Relaxed structures from a DFT study of S on Nb's site at the top of the slip by 1/2[1-11] on (110) in Nb (Im-3m)

They can include metastable forms and reference structures, such as a clean host or a free molecule. Learned potentials proposed many of the starting structures, and made any amorphous part.

A guest at one site (Nb107S), relaxed in r2SCAN with the slip held:
108
Lattice="7.6295 -5.3949 0 1.9074 10.7897 0 -1.4305 0 21.1812" pbc="T T T"
Nb 7.631 -1.35 1.047
Nb 1.919 -1.326 1.033
Nb 3.802 1.327 1.036
Nb 5.721 -4.045 1.05
Nb 4.783 -1.358 1.084
Nb 6.67 1.341 1.064
Nb 0.939 1.36 1.082
Nb 2.857 4.036 1.065
Nb 5.712 4.03 1.071
Nb 8.59 4.052 1.064
Nb 1.919 6.758 1.071
Nb 4.771 6.754 1.066
Nb 3.802 -2.692 3.4
Nb 6.675 -2.697 3.416
Nb 0.013 -0.009 3.4
Nb 2.86 -0.001 3.388
Nb 5.709 0.008 3.398
Nb 1.919 2.694 3.4
Nb 4.77 2.702 3.42
Nb 7.63 2.697 3.416
Nb 0.949 5.391 3.402
Nb 3.815 5.395 3.413
Nb 6.681 5.399 3.404
Nb 2.861 8.088 3.419
Nb 5.722 -4.048 5.737
Nb 4.768 -1.35 5.723
Nb 1.907 -1.35 5.731
Nb 7.628 -1.348 5.735
Nb 6.675 1.344 5.728
Nb 0.951 1.351 5.726
Nb 3.813 1.35 5.73
Nb 2.859 4.046 5.729
Nb 5.722 4.044 5.727
Nb 8.585 4.05 5.731
Nb 1.91 6.746 5.727
Nb 4.774 6.745 5.73
Nb 3.814 -2.698 8.083
Nb 6.673 -2.695 8.081
Nb 0.006 -0.002 8.083
Nb 2.863 -0.001 8.083
Nb 5.718 0.005 8.081
Nb 1.904 2.696 8.081
Nb 4.768 2.699 8.082
Nb 7.629 2.699 8.083
Nb 0.95 5.395 8.079
Nb 3.815 5.392 8.084
Nb 6.681 5.396 8.083
Nb 2.862 8.087 8.083
Nb 5.248 -2.7 10.59
Nb 1.428 0.001 10.588
Nb 4.285 0.002 10.588
Nb 7.148 -0.001 10.588
Nb 0.477 2.698 10.588
Nb 3.337 2.703 10.588
Nb 6.2 2.696 10.588
Nb 2.383 5.398 10.587
Nb 5.249 5.394 10.592
Nb 8.11 5.39 10.59
Nb 1.431 8.091 10.589
Nb 4.295 8.093 10.59
Nb 3.34 -1.351 12.945
Nb 6.199 -1.347 12.934
Nb 2.385 1.35 12.94
Nb 5.244 1.345 12.94
Nb -0.476 1.35 12.948
Nb 1.425 4.045 12.941
Nb 4.289 4.044 12.944
Nb 7.154 4.051 12.942
Nb 0.477 6.746 12.944
Nb 3.34 6.744 12.942
Nb 6.2 6.743 12.936
Nb 2.385 9.439 12.941
Nb 5.246 -2.698 15.255
Nb 1.432 0.001 15.283
Nb 4.279 0.009 15.271
Nb 7.147 -0.004 15.267
Nb 0.49 2.692 15.271
Nb 3.338 2.702 15.252
Nb 6.198 2.698 15.255
Nb 2.383 5.394 15.258
Nb 5.25 5.398 15.268
Nb 8.119 5.387 15.273
Nb 1.429 8.088 15.251
Nb 4.28 8.096 15.271
Nb 3.353 -1.36 17.589
Nb 6.2 -1.35 17.621
Nb 2.373 1.326 17.638
Nb 5.239 1.342 17.607
Nb -0.492 1.358 17.587
Nb 1.427 4.035 17.605
Nb 4.28 4.031 17.6
Nb 7.158 4.054 17.607
Nb 6.197 6.745 17.624
Nb 0.487 6.76 17.6
Nb 3.342 6.754 17.606
Nb 2.397 9.463 17.635
Nb 5.245 -2.697 19.926
S 1.431 0 19.926
Nb 4.259 -0.003 19.923
Nb 7.162 0.009 19.924
Nb 0.488 2.665 19.926
Nb 3.349 2.71 19.927
Nb 6.199 2.697 19.926
Nb 2.384 5.395 19.926
Nb 5.236 5.386 19.928
Nb 8.139 5.398 19.929
Nb 1.42 8.08 19.925
Nb 4.28 8.125 19.926

A guest at one site (Nb107S), relaxed in r2SCAN with the slip held:
108
Lattice="7.6295 -5.3949 0 1.9074 10.7897 0 -1.4305 0 21.1812" pbc="T T T"
Nb 5.714 -4.042 1.069
Nb 1.922 -1.356 1.071
Nb 4.773 -1.351 1.081
Nb 7.627 -1.354 1.079
Nb 0.964 1.341 1.054
Nb 3.823 1.34 1.085
Nb 6.67 1.348 1.095
Nb 2.86 4.048 1.094
Nb 8.581 4.044 1.061
Nb 5.709 4.061 1.093
Nb 1.909 6.746 1.089
Nb 4.764 6.754 1.096
Nb 6.71 -2.721 3.427
Nb 0.005 -0.002 3.378
Nb 2.868 -0.003 3.425
Nb 1.935 2.719 3.378
Nb 4.765 2.701 3.438
Nb 7.597 2.68 3.384
Nb 0.948 5.397 3.427
Nb 6.672 5.398 3.429
Nb 2.836 8.112 3.435
Nb 3.819 -2.701 3.455
Nb 5.731 -0.031 3.461
Nb 3.798 5.428 3.465
Nb 5.738 -4.06 5.737
Nb 1.899 -1.335 5.745
Nb 1.017 1.351 5.696
Nb 8.53 4.043 5.698
Nb 4.797 -1.394 5.797
Nb 7.67 -1.389 5.767
Nb 3.844 1.344 5.774
Nb 6.657 1.293 5.762
Nb 2.87 4.105 5.758
Nb 5.691 4.055 5.778
Nb 1.86 6.782 5.773
Nb 4.743 6.785 5.807
S 0.031 -0.012 7.638
Nb 6.738 5.293 8.044
Nb 6.845 -2.989 8.106
Nb 3.822 -2.701 8.105
Nb 5.721 -0.181 8.134
Nb 2.806 0.101 8.054
Nb 7.495 2.531 8.097
Nb 4.753 2.717 8.12
Nb 2.033 2.862 8.097
Nb 0.946 5.394 8.144
Nb 3.799 5.591 8.13
Nb 2.694 8.368 8.11
Nb 1.35 -0.036 10.427
Nb 8.163 5.445 10.432
Nb 5.273 -2.635 10.52
Nb 4.224 -0.011 10.546
Nb 5.317 5.405 10.539
Nb 4.256 8.046 10.518
Nb 7.123 0.086 10.615
Nb 3.355 2.641 10.635
Nb 6.183 2.738 10.633
Nb 0.487 2.809 10.583
Nb 2.439 5.299 10.612
Nb 1.419 7.978 10.582
Nb -0.497 1.351 12.836
Nb 2.394 9.441 12.833
Nb 3.316 -1.355 12.887
Nb 6.174 -1.327 12.914
Nb 2.361 1.322 12.896
Nb 1.426 4.037 12.915
Nb 7.175 4.07 12.895
Nb 0.49 6.75 12.919
Nb 3.364 6.726 12.913
Nb 6.21 6.757 12.889
Nb 5.233 1.351 12.962
Nb 4.316 4.036 12.957
Nb 5.237 -2.695 15.209
Nb 1.417 0.009 15.2
Nb 4.276 0.008 15.239
Nb 7.148 -0.002 15.248
Nb 0.468 2.699 15.22
Nb 5.26 5.394 15.237
Nb 8.112 5.388 15.198
Nb 1.44 8.086 15.221
Nb 4.29 8.096 15.208
Nb 3.341 2.699 15.266
Nb 6.204 2.696 15.263
Nb 2.397 5.387 15.251
Nb 3.332 -1.341 17.564
Nb 6.194 -1.349 17.578
Nb -0.478 1.346 17.552
Nb 2.379 1.36 17.576
Nb 5.244 1.354 17.606
Nb 1.425 4.048 17.587
Nb 4.291 4.05 17.606
Nb 7.164 4.036 17.574
Nb 0.482 6.734 17.59
Nb 3.339 6.742 17.582
Nb 6.199 6.742 17.563
Nb 2.391 9.441 17.552
Nb 5.244 -2.702 19.901
Nb 1.434 0.003 19.901
Nb 4.292 0 19.929
Nb 7.149 -0.003 19.927
Nb 0.47 2.694 19.911
Nb 3.334 2.701 19.94
Nb 6.2 2.699 19.929
Nb 2.381 5.398 19.942
Nb 5.246 5.396 19.92
Nb 8.107 5.389 19.894
Nb 1.436 8.093 19.912
Nb 4.297 8.095 19.911

A guest at one site (Nb107S), relaxed in r2SCAN with the slip held:
108
Lattice="7.6295 -5.3949 0 1.9074 10.7897 0 -1.4305 0 21.1812" pbc="T T T"
Nb 2.879 4.073 1.03
Nb 5.728 -4.051 1.117
Nb 4.758 -1.356 1.11
Nb 1.906 -1.343 1.116
Nb 7.62 -1.348 1.074
Nb 3.811 1.345 1.076
Nb 6.666 1.337 1.088
Nb 0.954 1.352 1.063
Nb 5.729 4.046 1.086
Nb 8.575 4.024 1.071
Nb 1.908 6.747 1.078
Nb 4.78 6.754 1.119
Nb 1.939 2.755 3.324
Nb 6.693 -2.721 3.436
Nb -0.016 -0.031 3.423
Nb 2.839 0.023 3.436
Nb 4.772 2.695 3.411
Nb 7.627 2.679 3.427
Nb 0.946 5.398 3.406
Nb 3.82 5.407 3.426
Nb 3.814 -2.694 3.485
Nb 5.703 -0.024 3.451
Nb 6.689 5.384 3.457
Nb 2.857 8.105 3.45
S 1.029 1.469 5.279
Nb 3.776 1.34 5.746
Nb 6.679 1.342 5.741
Nb 2.85 4.036 5.711
Nb 5.713 4.036 5.741
Nb 1.908 6.723 5.747
Nb 5.782 -4.061 5.786
Nb 4.763 -1.352 5.77
Nb 7.618 -1.419 5.757
Nb 1.885 -1.262 5.789
Nb 8.556 3.994 5.771
Nb 4.756 6.732 5.758
Nb 1.855 2.656 8.027
Nb 3.807 -2.71 8.071
Nb 0.028 -0.01 8.088
Nb 5.745 0.057 8.061
Nb 4.75 2.71 8.058
Nb 7.645 2.713 8.088
Nb 0.954 5.349 8.072
Nb 3.8 5.38 8.064
Nb 6.69 5.417 8.077
Nb 2.875 8.104 8.086
Nb 6.608 -2.659 8.164
Nb 2.926 -0.03 8.161
Nb 5.239 -2.706 10.621
Nb 1.395 -0.006 10.577
Nb 4.294 -0.007 10.6
Nb 7.155 0.007 10.579
Nb 0.514 2.72 10.566
Nb 3.34 2.693 10.553
Nb 6.2 2.684 10.571
Nb 2.38 5.401 10.578
Nb 5.243 5.381 10.573
Nb 8.098 5.405 10.588
Nb 1.439 8.11 10.586
Nb 4.294 8.083 10.59
Nb 3.33 -1.349 12.934
Nb 6.202 -1.344 12.934
Nb 2.375 1.348 12.926
Nb 5.238 1.35 12.919
Nb -0.47 1.354 12.942
Nb 1.437 4.049 12.922
Nb 4.292 4.046 12.919
Nb 7.152 4.043 12.934
Nb 0.481 6.745 12.924
Nb 3.34 6.74 12.928
Nb 6.205 6.741 12.937
Nb 2.378 9.438 12.941
Nb 4.282 0.004 15.243
Nb 7.147 0.004 15.237
Nb 0.473 2.7 15.247
Nb 3.337 2.703 15.236
Nb 6.199 2.701 15.243
Nb 2.387 5.393 15.239
Nb 5.247 -2.695 15.256
Nb 1.429 -0.004 15.254
Nb 5.251 5.393 15.253
Nb 8.112 5.392 15.258
Nb 1.432 8.086 15.254
Nb 4.294 8.087 15.256
Nb 3.336 -1.348 17.601
Nb 6.191 -1.345 17.582
Nb -0.478 1.347 17.598
Nb 2.383 1.35 17.583
Nb 5.24 1.351 17.582
Nb 1.427 4.049 17.578
Nb 4.293 4.048 17.592
Nb 7.158 4.044 17.597
Nb 0.476 6.742 17.585
Nb 3.344 6.741 17.602
Nb 6.201 6.746 17.603
Nb 2.391 9.434 17.602
Nb 5.238 -2.694 19.935
Nb 1.432 -0.004 19.933
Nb 4.285 0.001 19.926
Nb 7.141 0.002 19.915
Nb 0.478 2.705 19.909
Nb 3.343 2.694 19.919
Nb 6.203 2.698 19.927
Nb 2.388 5.394 19.929
Nb 5.252 5.4 19.944
Nb 8.108 5.39 19.931
Nb 1.435 8.088 19.939
Nb 4.29 8.09 19.956

A guest at one site (Nb107S), relaxed in r2SCAN with the slip held:
108
Lattice="7.6295 -5.3949 0 1.9074 10.7897 0 -1.4305 0 21.1812" pbc="T T T"
Nb 8.553 3.996 0.979
Nb 5.744 -4.054 1.087
Nb 7.638 -1.361 1.112
Nb 1.889 -1.337 1.09
Nb 4.768 -1.344 1.144
Nb 6.669 1.344 1.077
Nb 0.958 1.361 1.124
Nb 3.792 1.357 1.114
Nb 2.867 4.058 1.067
Nb 5.719 4.055 1.056
Nb 1.921 6.734 1.053
Nb 4.793 6.767 1.096
S 1.794 10.579 3.029
Nb 3.817 -2.691 3.437
Nb 5.726 0.014 3.433
Nb 4.788 2.713 3.414
Nb 7.64 2.716 3.374
Nb 1.961 2.785 3.44
Nb 0.959 5.423 3.417
Nb 3.825 5.408 3.405
Nb 6.727 5.414 3.421
Nb 2.865 8.13 3.418
Nb 6.722 -2.76 3.464
Nb 2.768 0.032 3.458
Nb 7.63 -1.365 5.728
Nb 4.775 -1.346 5.711
Nb 0.934 1.319 5.71
Nb 3.801 1.337 5.721
Nb 6.686 1.363 5.711
Nb 2.858 4.034 5.734
Nb 5.742 4.051 5.706
Nb 8.614 4.1 5.674
Nb 4.755 6.729 5.711
Nb 1.898 6.758 5.714
Nb 5.687 -4.016 5.787
Nb 1.935 -1.385 5.788
Nb 3.813 -2.7 8.087
Nb 6.705 -2.686 8.087
Nb 0.002 0.005 8.06
Nb 2.854 -0.015 8.079
Nb 5.723 0.003 8.067
Nb 1.916 2.679 8.08
Nb 4.776 2.692 8.059
Nb 7.623 2.719 8.063
Nb 0.945 5.401 8.067
Nb 3.813 5.386 8.059
Nb 6.689 5.409 8.063
Nb 2.825 8.082 8.068
Nb 5.241 -2.699 10.583
Nb 1.419 0.012 10.587
Nb 4.285 0.007 10.579
Nb 7.15 -0.014 10.575
Nb 0.474 2.695 10.59
Nb 3.343 2.707 10.574
Nb 6.203 2.687 10.566
Nb 2.39 5.394 10.567
Nb 5.253 5.403 10.564
Nb 8.111 5.383 10.575
Nb 1.431 8.079 10.574
Nb 4.29 8.109 10.573
Nb 3.335 -1.34 12.937
Nb 6.19 -1.345 12.934
Nb 5.245 1.348 12.919
Nb -0.487 1.351 12.935
Nb 2.379 1.354 12.932
Nb 1.431 4.046 12.923
Nb 4.298 4.048 12.912
Nb 7.159 4.039 12.915
Nb 0.482 6.735 12.916
Nb 3.347 6.741 12.916
Nb 6.196 6.743 12.923
Nb 2.388 9.438 12.928
Nb 7.153 0.001 15.241
Nb 0.469 2.702 15.25
Nb 3.338 2.699 15.241
Nb 6.206 2.692 15.228
Nb 2.393 5.389 15.233
Nb 5.251 5.391 15.23
Nb 8.103 5.391 15.241
Nb 1.441 8.086 15.231
Nb 4.294 8.094 15.248
Nb 5.238 -2.693 15.252
Nb 1.424 0.004 15.254
Nb 4.285 0.007 15.256
Nb 3.336 -1.341 17.616
Nb 6.193 -1.348 17.608
Nb 2.377 1.344 17.605
Nb 5.243 1.348 17.594
Nb -0.482 1.353 17.593
Nb 1.429 4.039 17.592
Nb 7.154 4.039 17.569
Nb 4.29 4.053 17.575
Nb 0.492 6.738 17.576
Nb 3.347 6.747 17.581
Nb 6.197 6.75 17.594
Nb 2.387 9.439 17.595
Nb 7.153 -0.006 19.921
Nb 0.479 2.711 19.923
Nb 3.33 2.696 19.921
Nb 6.185 2.672 19.869
Nb 2.399 5.404 19.922
Nb 5.252 5.399 19.913
Nb 8.105 5.395 19.912
Nb 1.441 8.092 19.913
Nb 5.253 -2.701 19.963
Nb 1.414 0.006 19.964
Nb 4.277 -0.008 19.968
Nb 4.305 8.105 19.954

A guest at one site (Nb107S), relaxed in r2SCAN with the slip held:
108
Lattice="7.6295 -5.3949 0 1.9074 10.7897 0 -1.4305 0 21.1812" pbc="T T T"
Nb 5.801 -4.055 1.033
Nb 4.767 -1.351 1.045
Nb 1.857 -1.274 1.034
Nb 7.649 -1.411 1.052
Nb 3.761 1.341 1.054
Nb 6.675 1.338 1.074
Nb 5.713 4.04 1.078
Nb 8.537 3.985 1.072
Nb 2.873 4.061 1.105
Nb 1.901 6.73 1.08
Nb 4.762 6.745 1.059
S 1.018 1.432 1.509
Nb 3.817 -2.689 3.352
Nb 6.695 -2.717 3.394
Nb -0.023 -0.028 3.416
Nb 2.84 0.017 3.393
Nb 5.712 -0.023 3.376
Nb 4.773 2.693 3.421
Nb 7.619 2.683 3.427
Nb 0.951 5.392 3.426
Nb 3.824 5.409 3.421
Nb 6.683 5.393 3.392
Nb 2.853 8.105 3.397
Nb 1.941 2.739 3.486
Nb 5.731 -4.044 5.705
Nb 4.766 -1.356 5.696
Nb 7.626 -1.352 5.73
Nb 1.905 -1.346 5.708
Nb 0.955 1.349 5.748
Nb 3.815 1.342 5.727
Nb 6.665 1.338 5.723
Nb 5.723 4.048 5.733
Nb 1.904 6.747 5.74
Nb 4.777 6.752 5.699
Nb 8.572 4.036 5.755
Nb 2.873 4.065 5.778
Nb 3.82 -2.707 8.054
Nb 6.68 -2.68 8.072
Nb 0.001 0.004 8.078
Nb 2.865 -0.024 8.067
Nb 5.718 0.008 8.077
Nb 1.91 2.69 8.095
Nb 4.77 2.688 8.088
Nb 7.629 2.724 8.081
Nb 0.938 5.409 8.088
Nb 3.811 5.375 8.081
Nb 6.675 5.407 8.071
Nb 2.866 8.08 8.071
Nb 5.244 -2.704 10.566
Nb 1.433 0.009 10.576
Nb 4.282 0.012 10.577
Nb 7.147 -0.011 10.589
Nb 0.468 2.697 10.588
Nb 3.333 2.719 10.593
Nb 6.197 2.687 10.59
Nb 2.386 5.404 10.59
Nb 5.255 5.395 10.579
Nb 8.115 5.374 10.581
Nb 1.436 8.078 10.583
Nb 4.298 8.101 10.567
Nb 6.195 -1.353 12.928
Nb 3.338 -1.345 12.914
Nb -0.478 1.346 12.926
Nb 5.237 1.35 12.936
Nb 2.375 1.357 12.933
Nb 7.157 4.033 12.93
Nb 1.427 4.056 12.939
Nb 4.293 4.05 12.932
Nb 0.477 6.74 12.936
Nb 3.346 6.747 12.933
Nb 6.208 6.739 12.917
Nb 2.388 9.441 12.928
Nb 5.241 -2.695 15.246
Nb 1.435 -0.004 15.247
Nb 4.29 0.007 15.232
Nb 0.474 2.702 15.248
Nb 5.247 5.395 15.25
Nb 8.108 5.389 15.239
Nb 4.295 8.086 15.228
Nb 7.147 0.003 15.258
Nb 3.335 2.703 15.259
Nb 6.2 2.701 15.268
Nb 2.383 5.392 15.27
Nb 1.436 8.084 15.254
Nb 3.341 -1.347 17.562
Nb 6.221 -1.348 17.594
Nb -0.475 1.346 17.608
Nb 2.369 1.372 17.595
Nb 5.24 1.351 17.61
Nb 1.42 4.037 17.606
Nb 4.288 4.049 17.609
Nb 7.16 4.052 17.599
Nb 0.477 6.741 17.611
Nb 3.341 6.745 17.605
Nb 6.211 6.72 17.585
Nb 2.366 9.438 17.584
Nb 5.205 -2.666 19.851
Nb 1.475 -0.03 19.856
Nb 4.303 0.014 19.942
Nb 7.151 -0.019 19.948
Nb 6.203 2.711 19.933
Nb 2.372 5.381 19.945
Nb 5.259 5.409 19.942
Nb 1.436 8.111 19.941
Nb 4.285 8.085 19.94
Nb 0.446 2.644 19.985
Nb 3.322 2.689 19.95
Nb 8.132 5.433 19.953

A guest at one site (Nb107S), relaxed in r2SCAN with the slip held:
108
Lattice="7.6295 -5.3949 0 1.9074 10.7897 0 -1.4305 0 21.1812" pbc="T T T"
Nb 1.928 -1.305 1.036
Nb 3.775 1.287 1.003
Nb 6.669 1.338 1.049
Nb 2.859 4.026 1.047
Nb 5.714 -4.05 1.066
Nb 4.814 -1.372 1.136
Nb 7.644 -1.333 1.059
Nb 0.906 1.388 1.139
Nb 5.713 4.023 1.054
Nb 8.594 4.058 1.067
Nb 1.924 6.76 1.071
Nb 4.777 6.76 1.064
Nb 3.793 -2.697 3.422
Nb 6.671 -2.693 3.445
Nb 0.006 -0.016 3.426
Nb 2.856 -0.001 3.389
Nb 5.707 0.02 3.404
Nb 1.928 2.698 3.407
Nb 4.763 2.687 3.396
Nb 7.631 2.698 3.407
Nb 0.958 5.398 3.398
Nb 3.822 5.39 3.4
Nb 6.677 5.394 3.414
Nb 2.871 8.098 3.41
Nb 1.905 -1.351 5.738
Nb 4.764 -1.348 5.728
Nb 7.628 -1.346 5.742
Nb 6.677 1.35 5.721
Nb 0.946 1.351 5.732
Nb 3.813 1.352 5.72
Nb 2.864 4.043 5.719
Nb 5.725 4.045 5.722
Nb 8.585 4.048 5.738
Nb 1.915 6.741 5.718
Nb 4.774 6.742 5.733
Nb 5.718 -4.046 5.758
Nb 3.807 -2.687 8.092
Nb 6.665 -2.686 8.088
Nb 0.006 -0.006 8.09
Nb 2.861 0 8.082
Nb 5.716 0.021 8.068
Nb 1.904 2.684 8.069
Nb 4.776 2.708 8.07
Nb 7.637 2.698 8.08
Nb 0.951 5.379 8.065
Nb 3.818 5.382 8.081
Nb 6.682 5.41 8.092
Nb 2.86 8.07 8.087
Nb 5.247 -2.713 10.6
Nb 1.431 0.008 10.588
Nb 4.293 -0.008 10.576
Nb 7.151 0.001 10.572
Nb 0.475 2.703 10.578
Nb 3.335 2.704 10.567
Nb 6.199 2.688 10.58
Nb 2.381 5.412 10.576
Nb 5.245 5.385 10.594
Nb 8.107 5.387 10.598
Nb 1.434 8.104 10.591
Nb 4.296 8.094 10.597
Nb 3.342 -1.353 12.939
Nb 6.198 -1.354 12.931
Nb 5.248 1.337 12.917
Nb -0.48 1.35 12.948
Nb 2.387 1.356 12.916
Nb 4.291 4.045 12.929
Nb 7.152 4.048 12.947
Nb 1.423 4.052 12.92
Nb 0.476 6.747 12.932
Nb 3.341 6.749 12.943
Nb 2.385 9.444 12.941
Nb 6.2 6.738 12.959
Nb 1.432 0.003 15.247
Nb 4.286 -0.007 15.246
Nb 7.143 -0.013 15.248
Nb 0.476 2.694 15.248
Nb 3.353 2.721 15.202
Nb 6.204 2.698 15.242
Nb 2.383 5.401 15.244
Nb 1.423 8.082 15.248
Nb 5.237 -2.711 15.283
Nb 5.254 5.406 15.286
Nb 8.116 5.391 15.293
Nb 4.283 8.099 15.289
Nb 2.419 1.388 17.512
Nb 6.184 -1.379 17.617
Nb 3.319 -1.339 17.616
Nb -0.463 1.335 17.615
Nb 5.256 1.34 17.572
Nb 1.423 4.047 17.571
Nb 4.294 4.049 17.589
Nb 7.163 4.045 17.624
Nb 0.472 6.74 17.58
Nb 3.328 6.756 17.62
Nb 2.371 9.433 17.631
Nb 6.194 6.743 17.662
S 1.555 0.148 19.556
Nb 4.259 -0.016 19.929
Nb 7.151 -0.01 19.917
Nb 0.478 2.651 19.933
Nb 3.331 2.681 19.888
Nb 6.18 2.686 19.922
Nb 2.376 5.373 19.92
Nb 5.231 5.386 19.947
Nb 1.377 8.027 19.939
Nb 5.24 -2.699 19.954
Nb 8.173 5.381 19.978
Nb 4.239 8.155 19.969
